Relaxed point defects in SiGe4Sn12 (Fd-3m)

Each is one defect in a periodic cell, named by the atoms that it adds and removes. Nearby atoms may have rearranged, and its site needn't be the most stable one. Unless it was free, the lattice is the bulk crystal's, which may come from another functional.

One Ge vacancy (Ge15Si4Sn48, charge -3, atomic moments summing to 0.5 μB), loosely relaxed in r2SCAN:
67
Lattice="8.4667 0 -8.4667 8.4667 0 8.4667 0 -16.9335 0" pbc="T T T"
Sn 9.747 -10.958 -7.156
Sn 7.318 -3.089 -6.58
Sn 7.426 -9.637 -6.104
Sn 6.53 -15.775 -5.407
Sn 9.592 -1.922 -5.383
Sn 6.156 -5.356 -5.347
Sn 11.725 -11.276 -5.052
Ge 9.133 -16.257 -5.037
Ge 13.378 -3.547 -3.553
Ge 4.937 -12.003 -3.539
Ge 7.796 -9.145 -3.506
Sn 5.395 -14.598 -3.106
Sn 10.405 -9.589 -3.093
Sn 7.343 -6.554 -3.074
Sn 13.832 -6.145 -3.094
Sn 10.782 -3.084 -3.099
Sn 11.654 -13.558 -2.737
Sn 9.686 -15.655 -2.481
Sn 3.106 -5.38 -2.314
Si 6.348 -10.577 -2.085
Sn 3.109 -15.792 -1.956
Sn 11.578 -7.339 -1.859
Sn 9.615 -5.352 -1.879
Sn 13.79 -14.943 -1.274
Sn 1.902 -3.101 -1.153
Sn 10.769 -1.033 -1.182
Sn 7.39 -14.599 -1.129
Sn 10.389 -11.567 -1.093
Sn 5.363 -6.582 -1.091
Sn 15.812 -6.146 -1.114
Sn 2.332 -9.66 -1.022
Ge 7.791 -11.998 -0.661
Ge 13.379 -0.623 -0.737
Ge 4.929 -9.178 -0.612
Ge 3.519 -16.269 0.628
Ge 0.671 -13.482 0.651
Ge 12.044 -7.771 0.732
Ge 9.153 -4.907 0.71
Sn 14.977 -13.819 1.049
Sn 9.569 -2.281 1.088
Sn 3.108 -1.923 1.104
Sn 6.098 -15.686 1.18
Sn 11.572 -10.359 1.165
Sn 14.659 -7.365 1.166
Sn 6.56 -5.393 1.173
Sn 13.81 -1.101 1.857
Sn 7.358 -11.701 1.959
Sn 5.338 -9.724 1.994
Si 2.15 -14.83 2.085
Si 10.592 -6.342 2.143
Sn 13.853 -11.559 2.335
Sn 5.361 -3.109 2.323
Sn 7.298 -1.084 2.302
Sn 9.577 -10.373 3.121
Sn 6.542 -7.405 3.122
Sn 11.558 -2.321 3.068
Sn 5.676 -13.692 3.2
Ge 9.155 -7.776 3.586
Ge 12.022 -4.911 3.561
Ge 7.77 -0.668 4.898
Sn 7.331 -14.975 5.201
Sn 10.369 -1.122 5.33
Sn 10.799 -11.565 5.377
Sn 9.619 -7.384 6.194
Si 6.335 -2.099 6.331
Sn 9.57 -13.841 6.51
Ge 7.769 -3.539 7.766

One Si vacancy (Ge16Si3Sn48, charge -2, atomic moments summing to 1 μB), relaxed in r2SCAN:
67
Lattice="8.4667 0 -8.4667 8.4667 0 8.4667 0 -16.9335 0" pbc="T T T"
Ge 9.289 -13.557 -7.631
Sn 7.34 -3.095 -6.558
Sn 7.341 -9.606 -6.144
Sn 6.61 -15.813 -5.355
Sn 11.536 -10.745 -5.391
Sn 6.139 -5.354 -5.371
Sn 9.545 -1.816 -5.316
Ge 9.289 -16.077 -5.07
Ge 12.067 -13.295 -4.818
Ge 4.921 -12.007 -3.556
Ge 7.77 -9.142 -3.55
Ge 13.382 -3.557 -3.541
Sn 5.381 -14.599 -3.123
Sn 10.366 -9.589 -3.103
Sn 7.338 -6.548 -3.111
Sn 13.826 -6.15 -3.101
Sn 10.788 -3.09 -3.114
Sn 9.557 -15.842 -2.397
Sn 11.556 -13.863 -2.267
Sn 3.093 -5.366 -2.335
Si 6.349 -10.573 -2.12
Si 14.815 -2.129 -2.115
Sn 3.09 -15.773 -1.968
Sn 11.56 -7.336 -1.9
Sn 9.6 -5.346 -1.908
Sn 13.848 -15.035 -1.114
Sn 7.353 -14.594 -1.135
Sn 10.376 -11.568 -1.125
Sn 2.322 -9.611 -1.121
Sn 5.359 -6.552 -1.134
Sn 15.804 -6.154 -1.125
Sn 1.899 -3.113 -1.132
Sn 10.793 -1.116 -1.126
Ge 7.778 -12 -0.692
Ge 4.916 -9.144 -0.693
Ge 16.237 -3.559 -0.685
Ge 13.389 -0.693 -0.68
Ge 3.603 -16.344 0.581
Ge 12.008 -7.783 0.688
Ge 9.146 -4.918 0.686
Sn 6.154 -15.801 1.11
Sn 15.077 -13.823 1.119
Sn 1.08 -10.886 1.081
Sn 11.565 -10.374 1.138
Sn 14.606 -7.348 1.136
Sn 6.55 -5.359 1.133
Sn 9.587 -2.324 1.12
Sn 3.068 -1.958 1.156
Sn 7.332 -11.579 1.899
Sn 5.358 -9.597 1.893
Sn 13.83 -1.12 1.91
Si 10.576 -6.351 2.116
Sn 13.83 -11.581 2.321
Sn 5.359 -3.105 2.339
Sn 7.333 -1.124 2.332
Sn 6.152 -13.835 3.12
Sn 9.587 -10.38 3.111
Sn 6.55 -7.344 3.098
Sn 11.565 -2.328 3.094
Ge 9.147 -7.786 3.544
Ge 12.008 -4.919 3.544
Ge 7.776 -0.702 4.924
Sn 7.354 -15.041 5.365
Sn 10.792 -11.585 5.359
Sn 10.375 -1.134 5.355
Sn 9.599 -7.356 6.139
Sn 9.557 -13.794 6.629

One Si vacancy (Ge16Si3Sn48, charge -4), relaxed in r2SCAN:
67
Lattice="8.4667 0 -8.4667 8.4667 0 8.4667 0 -16.9335 0" pbc="T T T"
Ge 9.3 -13.563 -7.595
Sn 9.587 -10.884 -7.339
Sn 7.35 -3.083 -6.557
Sn 7.35 -9.618 -6.143
Sn 6.15 -5.349 -5.376
Sn 9.589 -1.816 -5.364
Sn 6.608 -15.804 -5.338
Ge 9.302 -16.069 -5.109
Ge 4.915 -12.001 -3.551
Ge 7.779 -9.147 -3.548
Ge 13.38 -3.552 -3.541
Sn 5.364 -14.598 -3.101
Sn 10.383 -9.609 -3.119
Sn 7.343 -6.553 -3.111
Sn 10.778 -3.078 -3.126
Sn 9.581 -15.804 -2.426
Sn 11.612 -13.827 -2.422
Sn 3.095 -5.353 -2.33
Si 6.351 -10.579 -2.118
Sn 11.562 -7.35 -1.904
Sn 9.613 -5.348 -1.914
Sn 3.147 -15.808 -1.814
Sn 13.831 -15.035 -1.135
Sn 7.363 -14.602 -1.13
Sn 10.396 -11.597 -1.14
Sn 2.312 -9.623 -1.109
Sn 5.362 -6.554 -1.129
Sn 1.916 -3.094 -1.116
Sn 10.775 -1.097 -1.133
Ge 7.791 -12.001 -0.688
Ge 4.914 -9.15 -0.695
Ge 16.246 -3.553 -0.686
Ge 13.382 -0.699 -0.686
Ge 12.017 -7.781 0.687
Ge 9.152 -4.929 0.679
Ge 3.405 -16.084 0.866
Sn 6.088 -15.806 1.094
Sn 15.075 -13.832 1.103
Sn 11.564 -10.374 1.128
Sn 14.616 -7.353 1.141
Sn 6.551 -5.351 1.141
Sn 9.587 -2.331 1.12
Sn 3.13 -1.828 1.105
Sn 7.331 -11.593 1.909
Sn 5.346 -9.612 1.896
Sn 13.825 -1.111 1.912
Si 10.586 -6.352 2.115
Sn 13.826 -11.59 2.319
Sn 5.348 -3.09 2.335
Sn 7.333 -1.11 2.325
Sn 6.086 -13.832 3.137
Sn 3.128 -10.874 3.124
Sn 9.589 -10.374 3.111
Sn 6.552 -7.353 3.091
Sn 11.564 -2.332 3.103
Ge 3.4 -13.553 3.365
Ge 12.018 -4.925 3.545
Ge 9.153 -7.777 3.551
Ge 7.792 -0.699 4.923
Sn 7.363 -15.031 5.361
Sn 10.775 -11.604 5.365
Sn 5.362 -6.147 5.361
Sn 10.398 -1.105 5.372
Sn 9.613 -7.355 6.144
Si 6.35 -2.123 6.349
Sn 9.582 -13.832 6.657
Sn 7.344 -6.148 7.344

One Si vacancy (Ge16Si3Sn48, charge +1, atomic moments summing to 0.5 μB), relaxed in r2SCAN:
67
Lattice="8.4667 0 -8.4667 8.4667 0 8.4667 0 -16.9335 0" pbc="T T T"
Ge 8.854 -13.048 -8.074
Sn 7.295 -3.151 -6.584
Sn 7.297 -9.552 -6.119
Sn 6.109 -5.378 -5.354
Sn 6.431 -15.811 -5.346
Sn 9.561 -2.074 -5.329
Ge 8.856 -16.581 -4.631
Ge 7.799 -9.133 -3.551
Ge 4.933 -11.995 -3.538
Sn 10.398 -9.623 -3.178
Sn 5.316 -14.58 -3.06
Sn 7.347 -6.546 -3.113
Sn 10.828 -3.16 -3.069
Sn 11.588 -13.857 -2.525
Sn 3.105 -5.338 -2.296
Sn 9.607 -15.839 -2.241
Si 6.374 -10.562 -2.125
Sn 11.572 -7.364 -1.942
Sn 9.6 -5.391 -1.888
Sn 3.121 -15.779 -1.707
Sn 13.783 -15.055 -1.17
Sn 10.408 -11.601 -1.207
Sn 2.36 -9.543 -1.166
Sn 7.354 -14.576 -1.137
Sn 5.378 -6.54 -1.136
Sn 1.93 -3.078 -1.058
Sn 10.817 -1.172 -1.102
Ge 7.816 -11.995 -0.714
Ge 4.946 -9.129 -0.704
Ge 13.399 -0.707 -0.698
Ge 11.999 -7.787 0.653
Ge 9.149 -4.925 0.696
Ge 3.666 -16.064 0.92
Sn 14.902 -13.833 1.119
Sn 1.103 -10.627 1.1
Sn 11.579 -10.386 1.078
Sn 14.577 -7.326 1.116
Sn 6.549 -5.352 1.137
Sn 6.318 -15.816 1.155
Sn 9.622 -2.352 1.157
Sn 3.114 -1.774 1.198
Sn 7.384 -11.524 1.864
Sn 5.353 -9.606 1.881
Sn 13.807 -1.153 1.885
Si 10.583 -6.351 2.114
Sn 13.811 -11.553 2.345
Sn 5.352 -3.094 2.348
Sn 7.381 -1.175 2.367
Sn 3.122 -10.933 3.04
Sn 6.319 -13.813 3.083
Sn 9.626 -10.349 3.072
Sn 6.55 -7.35 3.093
Sn 11.575 -2.318 3.152
Ge 3.666 -13.578 3.313
Ge 9.151 -7.777 3.534
Ge 11.998 -4.917 3.575
Ge 4.946 -3.573 4.932
Ge 7.814 -0.706 4.946
Sn 10.818 -11.53 5.332
Sn 7.353 -15.059 5.372
Sn 5.379 -6.162 5.365
Sn 10.407 -1.1 5.437
Sn 9.599 -7.311 6.119
Si 6.373 -2.139 6.355
Sn 9.608 -13.795 6.472
Sn 7.347 -6.154 7.342
Ge 7.798 -3.567 7.781

One Si vacancy (Ge16Si3Sn48, charge -1, atomic moments summing to 1.6 μB), relaxed in r2SCAN:
67
Lattice="8.4667 0 -8.4667 8.4667 0 8.4667 0 -16.9335 0" pbc="T T T"
Sn 7.335 -3.106 -6.568
Sn 7.334 -9.596 -6.133
Sn 6.541 -15.803 -5.356
Sn 6.141 -5.359 -5.367
Sn 9.602 -1.932 -5.365
Ge 9.121 -16.292 -4.869
Ge 4.925 -12.004 -3.549
Ge 7.784 -9.143 -3.548
Sn 5.367 -14.589 -3.102
Sn 10.378 -9.594 -3.104
Sn 7.342 -6.55 -3.11
Sn 10.801 -3.11 -3.103
Sn 9.592 -15.812 -2.298
Sn 11.584 -13.833 -2.331
Sn 3.101 -5.363 -2.332
Si 6.357 -10.574 -2.118
Sn 3.116 -15.802 -1.906
Sn 11.568 -7.34 -1.902
Sn 9.601 -5.36 -1.901
Sn 13.833 -15.046 -1.134
Sn 7.342 -14.59 -1.123
Sn 10.383 -11.575 -1.13
Sn 2.334 -9.591 -1.132
Sn 5.367 -6.552 -1.133
Sn 1.911 -3.107 -1.132
Sn 10.8 -1.136 -1.12
Ge 7.788 -12.003 -0.687
Ge 4.926 -9.143 -0.691
Ge 13.393 -0.699 -0.687
Ge 0.651 -13.34 0.634
Ge 3.556 -16.238 0.684
Ge 12.014 -7.784 0.685
Ge 9.151 -4.921 0.689
Sn 6.153 -15.804 1.122
Sn 15.005 -13.831 1.12
Sn 1.136 -10.767 1.131
Sn 11.568 -10.374 1.129
Sn 14.607 -7.343 1.132
Sn 6.555 -5.358 1.134
Sn 9.594 -2.33 1.129
Sn 3.121 -1.902 1.115
Sn 7.342 -11.578 1.903
Sn 5.367 -9.602 1.896
Sn 13.826 -1.131 1.901
Si 10.586 -6.351 2.116
Sn 13.825 -11.57 2.33
Sn 5.368 -3.101 2.336
Sn 7.343 -1.125 2.329
Sn 6.147 -13.83 3.111
Sn 3.121 -10.803 3.117
Sn 9.594 -10.373 3.103
Sn 6.555 -7.344 3.097
Sn 11.569 -2.329 3.103
Ge 3.546 -13.404 3.54
Ge 9.151 -7.783 3.542
Ge 12.015 -4.919 3.548
Ge 4.926 -3.559 4.923
Ge 7.788 -0.698 4.919
Sn 7.341 -15.045 5.353
Sn 10.798 -11.566 5.352
Sn 5.366 -6.151 5.365
Sn 10.383 -1.127 5.361
Sn 9.601 -7.342 6.132
Si 6.357 -2.128 6.349
Sn 9.591 -13.823 6.531
Sn 7.342 -6.152 7.342
Ge 7.784 -3.559 7.779

One Si vacancy (Ge16Si3Sn48, charge -3, atomic moments summing to 0.5 μB), loosely relaxed in r2SCAN:
67
Lattice="8.4667 0 -8.4667 8.4667 0 8.4667 0 -16.9335 0" pbc="T T T"
Sn 7.37 -3.083 -6.548
Sn 7.369 -9.618 -6.154
Sn 6.159 -5.351 -5.373
Sn 6.708 -15.801 -5.342
Sn 11.569 -10.885 -5.328
Sn 9.609 -1.814 -5.336
Ge 9.382 -16.084 -4.908
Ge 11.772 -13.555 -4.915
Ge 4.944 -12.008 -3.569
Ge 7.778 -9.148 -3.552
Sn 5.408 -14.603 -3.137
Sn 10.374 -9.604 -3.108
Sn 7.35 -6.553 -3.11
Sn 13.833 -6.149 -3.098
Sn 10.798 -3.092 -3.111
Sn 3.101 -5.354 -2.339
Sn 9.593 -15.81 -2.245
Sn 11.592 -13.829 -2.249
Si 6.351 -10.574 -2.119
Sn 3.124 -15.808 -1.985
Sn 11.568 -7.349 -1.897
Sn 9.612 -5.351 -1.902
Sn 13.877 -15.034 -1.099
Sn 7.317 -14.604 -1.085
Sn 10.366 -11.564 -1.105
Sn 2.332 -9.609 -1.124
Sn 5.366 -6.552 -1.137
Sn 1.908 -3.098 -1.128
Sn 10.814 -1.137 -1.1
Ge 7.767 -12.004 -0.673
Ge 4.924 -9.144 -0.688
Ge 16.246 -3.554 -0.683
Ge 13.412 -0.695 -0.668
Ge 3.307 -16.08 0.681
Ge 0.914 -13.55 0.675
Ge 12.022 -7.785 0.696
Ge 9.144 -4.919 0.692
Sn 5.976 -15.801 1.099
Sn 15.174 -13.835 1.107
Sn 1.14 -10.887 1.099
Sn 11.577 -10.38 1.144
Sn 14.625 -7.351 1.137
Sn 6.539 -5.351 1.139
Sn 9.575 -2.32 1.134
Sn 3.105 -1.817 1.091
Sn 7.295 -11.611 1.925
Sn 5.331 -9.617 1.909
Sn 13.864 -1.099 1.928
Si 10.583 -6.35 2.116
Sn 13.863 -11.602 2.303
Sn 5.332 -3.085 2.322
Sn 7.296 -1.091 2.306
Sn 5.975 -13.836 3.131
Sn 9.574 -10.382 3.098
Sn 6.539 -7.351 3.093
Sn 11.578 -2.322 3.088
Ge 9.144 -7.784 3.538
Ge 12.024 -4.916 3.536
Ge 4.922 -3.556 4.919
Ge 7.766 -0.699 4.904
Sn 7.318 -15.032 5.315
Sn 10.813 -11.565 5.332
Sn 10.365 -1.138 5.337
Sn 9.612 -7.351 6.133
Si 6.352 -2.13 6.35
Sn 9.592 -13.826 6.479
Sn 7.35 -6.148 7.342

One interstitial Sn atom (Ge16Si4Sn49, charge -2), relaxed in r2SCAN:
69
Lattice="8.4667 0 -8.4667 8.4667 0 8.4667 0 -16.9335 0" pbc="T T T"
Ge 9.09 -13.415 -7.735
Sn 7.297 -3.088 -6.56
Si 10.539 -14.84 -6.341
Sn 7.339 -9.523 -6.139
Sn 6.493 -15.799 -5.352
Sn 6.088 -5.335 -5.361
Sn 9.553 -1.908 -5.345
Ge 9.094 -16.254 -4.922
Ge 11.95 -13.377 -4.94
Ge 7.848 -9.113 -3.556
Ge 5.139 -12.004 -3.538
Ge 13.368 -3.55 -3.549
Sn 5.331 -14.62 -3.062
Sn 10.435 -9.61 -3.137
Sn 7.334 -6.529 -3.133
Sn 13.818 -6.137 -3.075
Sn 10.776 -3.106 -3.104
Sn 9.564 -15.827 -2.34
Sn 11.544 -13.84 -2.344
Sn 2.943 -5.524 -2.345
Si 6.546 -10.581 -2.116
Si 14.776 -2.112 -2.117
Sn 2.955 -15.671 -1.892
Sn 11.549 -7.331 -1.897
Sn 9.57 -5.343 -1.902
Sn 13.817 -15.024 -1.163
Sn 5.337 -6.545 -1.175
Sn 1.895 -3.147 -1.152
Sn 7.33 -14.638 -1.106
Sn 10.431 -11.563 -1.097
Sn 2.544 -9.541 -1.078
Sn 15.774 -6.105 -1.073
Sn 10.774 -1.125 -1.131
Ge 7.843 -12.055 -0.676
Ge 5.166 -9.158 -0.686
Ge 16.216 -3.512 -0.679
Ge 13.366 -0.678 -0.688
Ge 3.49 -16.244 0.669
Ge 11.951 -7.794 0.698
Ge 9.095 -4.918 0.678
Sn 0.975 -10.779 0.937
Sn 6.091 -15.838 1.122
Sn 14.96 -13.817 1.12
Sn 14.538 -7.319 1.132
Sn 6.495 -5.369 1.116
Sn 9.551 -2.331 1.105
Sn 3.052 -1.91 1.12
Sn 11.46 -10.362 1.269
Sn 7.342 -11.651 1.91
Sn 5.377 -9.659 1.931
Sn 13.78 -1.126 1.907
Si 10.544 -6.33 2.095
Sn 13.837 -11.511 2.311
Sn 5.321 -3.105 2.324
Sn 7.304 -1.143 2.329
Sn 2.994 -10.81 2.962
Sn 6.071 -13.855 3.097
Sn 6.5 -7.35 3.112
Sn 11.516 -2.333 3.107
Sn 9.445 -10.391 3.301
Ge 9.099 -7.75 3.493
Ge 11.954 -4.93 3.564
Ge 7.751 -0.708 4.915
Sn 7.316 -15.044 5.31
Sn 10.999 -11.591 5.361
Sn 10.36 -1.103 5.381
Sn 9.373 -7.56 6.137
Sn 8.116 -10.554 6.33
Sn 9.413 -13.631 6.565

One interstitial Sn atom (Ge16Si4Sn49, charge -4), relaxed in r2SCAN:
69
Lattice="8.4667 0 -8.4667 8.4667 0 8.4667 0 -16.9335 0" pbc="T T T"
Ge 9.097 -13.423 -7.724
Sn 9.541 -10.827 -7.362
Sn 7.331 -3.108 -6.536
Si 10.568 -14.838 -6.339
Sn 7.312 -9.622 -6.126
Sn 6.528 -15.807 -5.353
Sn 11.533 -10.864 -5.395
Sn 6.172 -5.397 -5.363
Sn 9.594 -1.912 -5.359
Ge 9.128 -16.259 -4.927
Ge 12.005 -13.438 -4.925
Ge 4.954 -12.043 -3.536
Ge 7.792 -9.186 -3.542
Ge 13.37 -3.478 -3.503
Sn 5.365 -14.629 -3.064
Sn 10.406 -9.621 -3.105
Sn 7.316 -6.598 -3.081
Sn 13.794 -6.059 -3.062
Sn 10.77 -3.099 -3.086
Sn 3.003 -5.544 -2.39
Sn 9.59 -15.821 -2.336
Sn 11.559 -13.828 -2.333
Si 6.384 -10.628 -2.148
Si 14.806 -2.087 -2.079
Sn 11.577 -7.337 -1.898
Sn 9.573 -5.366 -1.905
Sn 3.09 -15.804 -1.85
Sn 13.818 -15.04 -1.148
Sn 7.347 -14.648 -1.095
Sn 10.392 -11.562 -1.07
Sn 2.333 -9.614 -1.106
Sn 5.311 -6.624 -1.107
Sn 15.796 -6.071 -1.113
Sn 1.931 -3.191 -1.142
Sn 10.78 -1.123 -1.103
Ge 7.786 -12.047 -0.732
Ge 4.947 -9.235 -0.719
Ge 16.25 -3.496 -0.66
Ge 13.379 -0.69 -0.665
Ge 3.559 -16.255 0.735
Ge 12.033 -7.746 0.686
Ge 9.127 -4.888 0.669
Sn 14.957 -13.823 1.128
Sn 14.635 -7.364 1.095
Sn 3.122 -1.936 1.12
Sn 6.159 -15.82 1.186
Sn 6.547 -5.475 1.204
Sn 9.577 -2.317 1.15
Sn 11.431 -10.297 1.274
Sn 7.36 -11.601 1.85
Sn 5.335 -9.67 1.879
Sn 13.815 -1.137 1.92
Si 10.675 -6.218 2.005
Sn 13.749 -11.559 2.332
Sn 5.36 -3.169 2.36
Sn 7.321 -1.166 2.386
Sn 6.154 -13.793 3.135
Sn 11.576 -2.334 3.125
Sn 9.396 -10.299 3.328
Sn 6.534 -7.49 3.276
Ge 9.222 -7.604 3.393
Ge 12.055 -4.916 3.53
Ge 7.776 -0.683 4.968
Sn 7.358 -15.019 5.371
Sn 10.828 -11.611 5.394
Sn 7.214 -9.684 5.39
Sn 10.384 -1.149 5.393
Sn 9.372 -7.537 6.049
Sn 9.585 -13.822 6.625

One interstitial Sn atom (Ge16Si4Sn49, charge -1, atomic moments summing to 0.5 μB), relaxed in r2SCAN:
69
Lattice="8.4667 0 -8.4667 8.4667 0 8.4667 0 -16.9335 0" pbc="T T T"
Ge 9.106 -13.409 -7.761
Sn 7.302 -3.1 -6.556
Si 10.543 -14.839 -6.344
Sn 7.327 -9.523 -6.144
Sn 6.503 -15.795 -5.368
Sn 6.087 -5.342 -5.357
Sn 9.553 -1.91 -5.344
Ge 9.098 -16.254 -4.919
Ge 11.943 -13.376 -4.93
Ge 5.115 -12.021 -3.562
Ge 7.826 -9.121 -3.559
Ge 13.371 -3.55 -3.554
Sn 5.349 -14.635 -3.07
Sn 10.416 -9.603 -3.128
Sn 7.339 -6.532 -3.134
Sn 13.814 -6.136 -3.076
Sn 10.781 -3.103 -3.108
Sn 9.563 -15.834 -2.332
Sn 11.538 -13.846 -2.338
Sn 2.975 -5.482 -2.331
Si 6.488 -10.583 -2.116
Si 14.787 -2.116 -2.117
Sn 2.983 -15.704 -1.906
Sn 11.54 -7.324 -1.899
Sn 9.566 -5.335 -1.905
Sn 13.816 -15.027 -1.161
Sn 5.352 -6.529 -1.166
Sn 7.337 -14.635 -1.103
Sn 10.416 -11.567 -1.106
Sn 2.524 -9.564 -1.092
Sn 15.77 -6.121 -1.076
Sn 1.892 -3.134 -1.143
Sn 10.781 -1.13 -1.127
Ge 7.826 -12.047 -0.675
Ge 5.129 -9.141 -0.667
Ge 16.221 -3.529 -0.677
Ge 13.371 -0.68 -0.682
Ge 3.49 -16.248 0.662
Ge 11.943 -7.792 0.692
Ge 9.098 -4.913 0.681
Sn 0.982 -10.779 0.952
Sn 6.089 -15.829 1.12
Sn 14.971 -13.812 1.11
Sn 14.528 -7.317 1.134
Sn 6.505 -5.373 1.135
Sn 9.553 -2.325 1.108
Sn 3.052 -1.912 1.125
Sn 11.458 -10.364 1.245
Sn 7.326 -11.646 1.911
Sn 5.364 -9.656 1.944
Sn 13.789 -1.133 1.911
Si 10.545 -6.328 2.104
Sn 13.831 -11.512 2.293
Sn 5.326 -3.1 2.321
Sn 7.305 -1.133 2.323
Sn 2.988 -10.805 2.987
Sn 6.062 -13.855 3.095
Sn 6.506 -7.356 3.124
Sn 11.519 -2.327 3.106
Sn 9.451 -10.391 3.281
Ge 9.11 -7.758 3.52
Ge 11.957 -4.924 3.57
Ge 7.755 -0.701 4.912
Sn 7.31 -15.039 5.31
Sn 10.982 -11.592 5.352
Sn 10.357 -1.111 5.374
Sn 9.428 -7.515 6.152
Sn 8.129 -10.551 6.335
Sn 9.451 -13.67 6.547

One interstitial Sn atom (Ge16Si4Sn49, charge -3, atomic moments summing to 0.5 μB), relaxed in r2SCAN:
69
Lattice="8.4667 0 -8.4667 8.4667 0 8.4667 0 -16.9335 0" pbc="T T T"
Ge 9.112 -13.42 -7.743
Sn 9.551 -10.823 -7.365
Sn 7.331 -3.114 -6.533
Si 10.571 -14.839 -6.332
Sn 7.329 -9.604 -6.13
Sn 6.534 -15.809 -5.351
Sn 11.529 -10.846 -5.377
Sn 6.163 -5.403 -5.368
Sn 9.584 -1.916 -5.343
Ge 9.13 -16.259 -4.912
Ge 12 -13.426 -4.905
Ge 4.96 -12.05 -3.538
Ge 7.79 -9.185 -3.536
Ge 13.378 -3.489 -3.517
Sn 5.364 -14.633 -3.068
Sn 10.396 -9.614 -3.095
Sn 7.312 -6.593 -3.083
Sn 13.803 -6.075 -3.062
Sn 10.778 -3.103 -3.084
Sn 2.992 -5.523 -2.384
Sn 9.592 -15.822 -2.323
Sn 11.558 -13.829 -2.313
Si 6.38 -10.633 -2.132
Si 14.807 -2.075 -2.09
Sn 3.088 -15.81 -1.864
Sn 11.572 -7.339 -1.896
Sn 9.57 -5.366 -1.906
Sn 13.832 -15.027 -1.14
Sn 7.341 -14.652 -1.096
Sn 10.391 -11.562 -1.068
Sn 2.344 -9.628 -1.112
Sn 5.309 -6.607 -1.108
Sn 15.806 -6.078 -1.108
Sn 1.921 -3.171 -1.147
Sn 10.791 -1.124 -1.103
Ge 7.787 -12.055 -0.719
Ge 4.945 -9.216 -0.711
Ge 16.245 -3.493 -0.663
Ge 13.386 -0.677 -0.661
Ge 3.543 -16.259 0.719
Ge 12.023 -7.768 0.687
Ge 9.128 -4.883 0.668
Sn 14.977 -13.823 1.141
Sn 14.624 -7.366 1.089
Sn 9.578 -2.312 1.144
Sn 3.103 -1.939 1.13
Sn 6.141 -15.828 1.174
Sn 6.553 -5.478 1.206
Sn 11.448 -10.322 1.27
Sn 7.325 -11.593 1.855
Sn 5.323 -9.647 1.885
Sn 13.822 -1.137 1.922
Si 10.661 -6.228 2.01
Sn 13.779 -11.551 2.334
Sn 5.359 -3.165 2.345
Sn 7.318 -1.164 2.369
Sn 6.136 -13.807 3.115
Sn 11.574 -2.326 3.118
Sn 9.404 -10.33 3.31
Sn 6.546 -7.489 3.272
Ge 9.228 -7.652 3.397
Ge 12.045 -4.907 3.525
Ge 7.774 -0.674 4.947
Sn 7.354 -15.01 5.358
Sn 10.833 -11.62 5.387
Sn 7.211 -9.665 5.428
Sn 10.378 -1.142 5.38
Sn 9.391 -7.547 6.063
Sn 9.588 -13.827 6.608

One interstitial Ge atom (Ge17Si4Sn48, charge -2), loosely relaxed in r2SCAN:
69
Lattice="8.4667 0 -8.4667 8.4667 0 8.4667 0 -16.9335 0" pbc="T T T"
Sn 9.569 -10.786 -7.36
Sn 7.328 -3.103 -6.548
Sn 7.307 -9.583 -6.168
Sn 6.547 -15.791 -5.361
Sn 6.151 -5.385 -5.385
Sn 9.584 -1.868 -5.393
Ge 11.623 -5.126 -5.178
Ge 9.151 -16.212 -4.942
Ge 4.908 -12.014 -3.553
Ge 7.759 -9.174 -3.572
Sn 10.847 -3.234 -3.259
Sn 5.372 -14.599 -3.095
Sn 10.353 -9.605 -3.133
Sn 7.33 -6.581 -3.121
Sn 9.607 -15.857 -2.339
Sn 11.544 -13.836 -2.348
Sn 3.095 -5.384 -2.327
Si 6.331 -10.598 -2.129
Si 14.924 -1.965 -1.978
Sn 3.105 -15.801 -1.931
Sn 11.57 -7.39 -1.906
Sn 9.601 -5.401 -1.913
Sn 10.36 -11.58 -1.154
Sn 10.857 -1.224 -1.186
Sn 13.805 -14.983 -1.126
Sn 7.349 -14.646 -1.104
Sn 2.281 -9.575 -1.148
Sn 5.357 -6.59 -1.133
Sn 1.94 -3.118 -1.113
Ge 7.769 -12.036 -0.701
Ge 4.891 -9.179 -0.714
Ge 13.417 -0.619 -0.626
Ge 3.524 -16.211 0.666
Ge 0.674 -13.376 0.665
Ge 12.014 -7.81 0.691
Ge 9.212 -4.97 0.684
Sn 6.122 -15.853 1.143
Sn 15.015 -13.821 1.123
Sn 11.567 -10.4 1.106
Sn 14.608 -7.327 1.051
Sn 6.622 -5.399 1.088
Sn 9.551 -2.359 1.102
Sn 3.115 -1.872 1.106
Sn 7.312 -11.583 1.882
Sn 5.346 -9.6 1.873
Sn 13.802 -1.125 1.944
Si 2.115 -14.778 2.093
Si 10.634 -6.392 2.135
Sn 13.814 -11.578 2.325
Sn 5.206 -3.313 2.371
Sn 7.22 -1.251 2.365
Sn 6.132 -13.836 3.09
Sn 3.086 -10.796 3.078
Sn 9.59 -10.413 3.081
Sn 6.613 -7.373 3.059
Sn 11.542 -2.365 3.088
Ge 3.539 -13.382 3.534
Ge 9.192 -7.818 3.538
Ge 12.029 -4.956 3.555
Ge 7.812 -0.643 4.927
Ge 5.132 -3.428 5.027
Sn 5.18 -6.1 5.117
Sn 7.322 -14.997 5.359
Sn 10.778 -11.576 5.353
Sn 10.399 -1.15 5.357
Sn 9.528 -7.31 6.13
Sn 9.591 -13.831 6.545
Sn 7.194 -6.072 7.194
Ge 7.815 -3.532 7.801
